Relaxed surfaces of HoSeBr (Pmmn)

Miller indices refer to the conventional cell with roughly a = 4.1 Å, b = 5.6 Å, c = 9.6 Å. A slab's termination, or an adsorbate's site, needn't be the most stable one. Unless it was free, the lattice is the bulk crystal's, which may come from another functional.

A (001) slab (4 Br, 4 Ho and 4 Se atoms), relaxed in r2SCAN+D4:
12
Lattice="4.0813 0 0 0 5.5953 0 0 0 29.4982" pbc="T T F"
Br 3.061 1.399 7.637
Ho 1.02 1.399 9.548
Se 1.02 4.196 9.88
Se 3.061 1.399 11.531
Ho 3.061 4.196 11.86
Br 1.02 4.196 13.767
Br 3.061 1.399 15.731
Ho 1.02 1.399 17.638
Se 1.02 4.196 17.967
Se 3.061 1.399 19.618
Ho 3.061 4.196 19.95
Br 1.02 4.196 21.861
